Relaxed structures from a DFT study of gaseous SeH(SH); name: hydrido(sulfanyl)selenium

They can include metastable forms and fragments. An ion may have rearranged or come apart. Learned potentials proposed many of the starting structures.

The neutral form of SeH(SH) (2 H, 1 S and 1 Se atoms, singlet), relaxed in ωB97X-D3(BJ):
4
pbc="F F F"
Se 0.993 -0.635 -0.222
H 0.436 -1.363 0.925
S -0.826 0.459 -0.733
H -0.603 1.539 0.03

The cation of SeH(SH) (2 H, 1 S and 1 Se atoms, charge +1, doublet), relaxed in ωB97X-D3(BJ):
4
pbc="F F F"
Se 1.003 -0.264 0.245
H 0.586 -1.65 0.523
S -0.967 0.319 -0.253
H -0.621 1.596 -0.516

The anion of SeH(SH) (2 H, 1 S and 1 Se atoms, charge -1, doublet), relaxed in ωB97X-D3(BJ):
4
pbc="F F F"
Se 0.51 -1.4 -0.082
H 0.538 -1.041 1.336
S -1.09 0.894 -0.483
H 0.042 1.546 -0.771
